Relaxed surfaces of La2Rh2O7 (Fd-3m)

Miller indices refer to the conventional cell with roughly a = 10.4 Å. A slab's termination, or an adsorbate's site, needn't be the most stable one. Unless it was free, the lattice is the bulk crystal's, which may come from another functional.

A (111) slab (8 La, 28 O and 8 Rh atoms, net moment 8 μB), relaxed in r2SCAN with the first 18 atoms held:
44
Lattice="7.3973 0 0 -3.6987 6.4063 0 0 0 26.2098" pbc="T T F"
La 0 2.135 11.31
La 3.699 2.135 11.31
Rh -1.849 5.339 11.31
La 1.849 5.339 11.31
O 5.548 1.068 12.065
O 1.849 0.665 12.35
O -0.349 4.472 12.35
O 4.048 4.472 12.35
O 0.349 2.337 13.86
O 3.35 2.337 13.86
O 1.849 4.936 13.86
Rh 1.849 1.068 14.33
La 5.548 1.068 14.33
Rh 0 4.271 14.33
Rh 3.699 4.271 14.33
O -1.849 3.606 14.8
O -3.35 6.205 14.8
O -0.349 6.205 14.8
O 1.849 0.617 7.98
O -0.39 4.496 7.98
O 4.089 4.496 7.98
La 1.849 3.203 8.123
Rh -1.849 3.289 8.444
Rh -3.624 6.363 8.444
Rh -0.075 6.363 8.444
O -0.292 1.967 8.738
O 3.991 1.967 8.738
O 1.849 5.676 8.738
O 1.849 3.203 10.345
O -1.849 3.576 10.348
O -3.376 6.22 10.348
O -0.323 6.22 10.348
O 1.849 1.461 16.262
O 0.341 4.074 16.262
O 3.358 4.074 16.262
O 5.548 1.068 16.631
Rh 1.849 3.203 17.33
La -1.849 3.252 17.376
La -3.656 6.382 17.376
La -0.042 6.382 17.376
O 0.376 2.353 18.227
O 3.323 2.353 18.227
O 1.849 4.904 18.227
O -1.849 5.339 18.229

A (331) slab (20 La, 70 O and 20 Rh atoms, net moment 23.8 μB), relaxed in r2SCAN with the first 44 atoms held:
110
Lattice="7.3973 0 0 3.6987 16.1221 0 0 0 28.4664" pbc="T T F"
O 3.35 1.617 12.02
O 7.746 1.617 12.02
Rh 1.849 2.97 12.06
La 5.548 2.97 12.06
O 3.35 4.323 12.099
O 7.746 4.323 12.099
La 3.699 11.031 12.06
La 7.397 11.031 12.06
O 9.247 9.758 12.36
O 5.548 9.278 12.473
O 7.746 15.194 12.62
O 10.747 15.194 12.62
O 1.849 6.732 13.073
Rh 3.699 5.94 13.26
Rh 7.397 5.94 13.26
La 5.548 14.001 13.26
Rh 9.247 14.001 13.26
O 5.548 5.147 13.446
O 3.35 12.808 13.899
O 7.746 12.808 13.899
O 1.849 2.602 14.046
O 5.548 2.121 14.16
O 4.048 7.557 14.42
O 7.048 7.557 14.42
La 3.699 0.849 14.46
La 7.397 0.849 14.46
Rh 5.548 8.91 14.46
La 9.247 8.91 14.46
O 4.048 10.262 14.499
O 7.048 10.262 14.499
O 5.548 15.698 14.76
O 9.247 15.218 14.873
O 3.35 5.011 15.02
O 7.746 5.011 15.02
O 5.548 12.672 15.473
Rh 1.849 3.818 15.66
La 5.548 3.818 15.66
Rh 3.699 11.879 15.66
Rh 7.397 11.879 15.66
O 9.247 11.087 15.846
O 3.35 2.626 16.299
O 7.746 2.626 16.299
O 5.548 8.541 16.446
O 1.849 8.061 16.56
O 3.37 3.204 7.976
O 7.726 3.204 7.976
La 5.548 1.82 8.523
Rh 1.849 2.242 8.687
O 0.403 0.966 9.205
O 3.296 0.966 9.205
O 1.849 6.35 9.243
O 5.548 6.675 9.381
La 3.717 5.12 9.578
La 7.379 5.12 9.578
La 5.548 13.43 9.576
O 3.356 12.036 9.706
O 7.74 12.036 9.706
O 5.548 3.616 9.82
O 7.791 14.554 9.796
O 10.703 14.554 9.796
Rh 9.247 13.186 9.911
O 1.849 3.429 10.167
O 4.068 9.074 10.349
O 7.028 9.074 10.349
O 5.548 0.817 10.677
La 1.849 7.986 10.795
Rh 0.003 0.011 10.873
Rh 3.696 0.011 10.873
Rh 5.548 8.011 10.886
O 5.548 15.314 11.05
O 4.044 6.817 11.549
O 7.052 6.817 11.549
O 5.548 12.413 11.557
O 9.247 12.739 11.762
O 4.031 0.015 16.849
O 7.065 0.015 16.849
La 3.74 6.803 16.752
La 7.356 6.803 16.752
O 3.376 13.49 16.791
O 7.72 13.49 16.791
Rh 9.247 14.782 16.851
La 5.548 14.876 16.993
O 1.849 5.034 17.406
O 5.548 5.395 17.433
O 4.008 10.963 17.388
O 7.088 10.963 17.388
Rh 3.637 1.66 17.923
Rh 7.459 1.66 17.923
O 5.548 2.416 17.853
Rh 5.548 9.868 18.031
O 1.849 0.948 18.13
La 9.247 9.757 18.248
O 4.047 8.691 18.669
O 7.049 8.691 18.669
O 9.247 14.38 18.756
O 3.36 3.112 19.102
O 7.736 3.112 19.102
La 3.687 12.712 19.134
La 7.409 12.712 19.134
O 5.548 14.022 19.119
Rh 1.849 4.314 19.282
La 5.548 4.32 19.469
O 5.548 11.064 19.523
O 1.849 7.696 19.654
O 9.247 11.489 19.731
Rh 3.704 7.186 19.854
Rh 7.392 7.186 19.854
O 3.318 5.359 20.136
O 7.778 5.359 20.136
O 5.548 6.767 20.17

A (110) slab (12 La, 42 O and 12 Rh atoms, net moment 11.9 μB), relaxed in r2SCAN with the first 22 atoms held:
66
Lattice="7.3973 0 0 0 10.4614 0 0 0 25.2355" pbc="T T F"
O 0.349 1.308 11.519
O 3.35 1.308 11.519
O 4.048 9.154 11.519
O 7.048 9.154 11.519
Rh 1.849 2.615 11.868
La 5.548 2.615 11.868
La 1.849 7.846 11.868
Rh 5.548 7.846 11.868
O 0.349 3.923 12.216
O 3.35 3.923 12.216
O 4.048 6.538 12.216
O 7.048 6.538 12.216
La 0 0 13.717
La 3.699 0 13.717
O 5.548 1.308 13.717
O 1.849 1.801 13.717
O 5.548 4.416 13.717
Rh 0 5.231 13.717
Rh 3.699 5.231 13.717
O 1.849 6.045 13.717
O 5.548 8.66 13.717
O 1.849 9.154 13.717
O 0.316 3.678 7.886
O 3.383 3.678 7.886
O 4.014 6.784 7.886
O 7.082 6.784 7.886
La 5.548 2.275 8.137
La 1.849 8.187 8.137
Rh 1.849 2.601 8.398
Rh 5.548 7.86 8.398
O 0.408 1.267 8.617
O 3.291 1.267 8.617
O 4.106 9.194 8.617
O 6.99 9.194 8.617
La 0 5.231 9.73
La 3.699 5.231 9.73
O 5.548 3.778 9.801
O 1.849 6.683 9.801
Rh 0 0 10.043
Rh 3.699 0 10.043
O 5.548 0.841 10.032
O 1.849 9.62 10.032
O 1.849 3.498 10.088
O 5.548 6.963 10.088
O 0.329 3.936 15.205
O 3.37 3.936 15.205
O 4.028 6.525 15.205
O 7.068 6.525 15.205
Rh 1.849 2.702 15.577
Rh 5.548 7.76 15.577
La 5.548 2.631 15.708
La 1.849 7.83 15.708
O 0.314 1.385 15.853
O 3.385 1.385 15.853
O 4.013 9.077 15.853
O 7.083 9.077 15.853
Rh 0 0 17.152
Rh 3.699 0 17.152
O 1.849 3.546 17.343
La 0 5.231 17.325
La 3.699 5.231 17.325
O 5.548 6.916 17.343
O 5.548 0.581 17.362
O 1.849 9.88 17.362
O 5.548 3.909 17.576
O 1.849 6.552 17.576
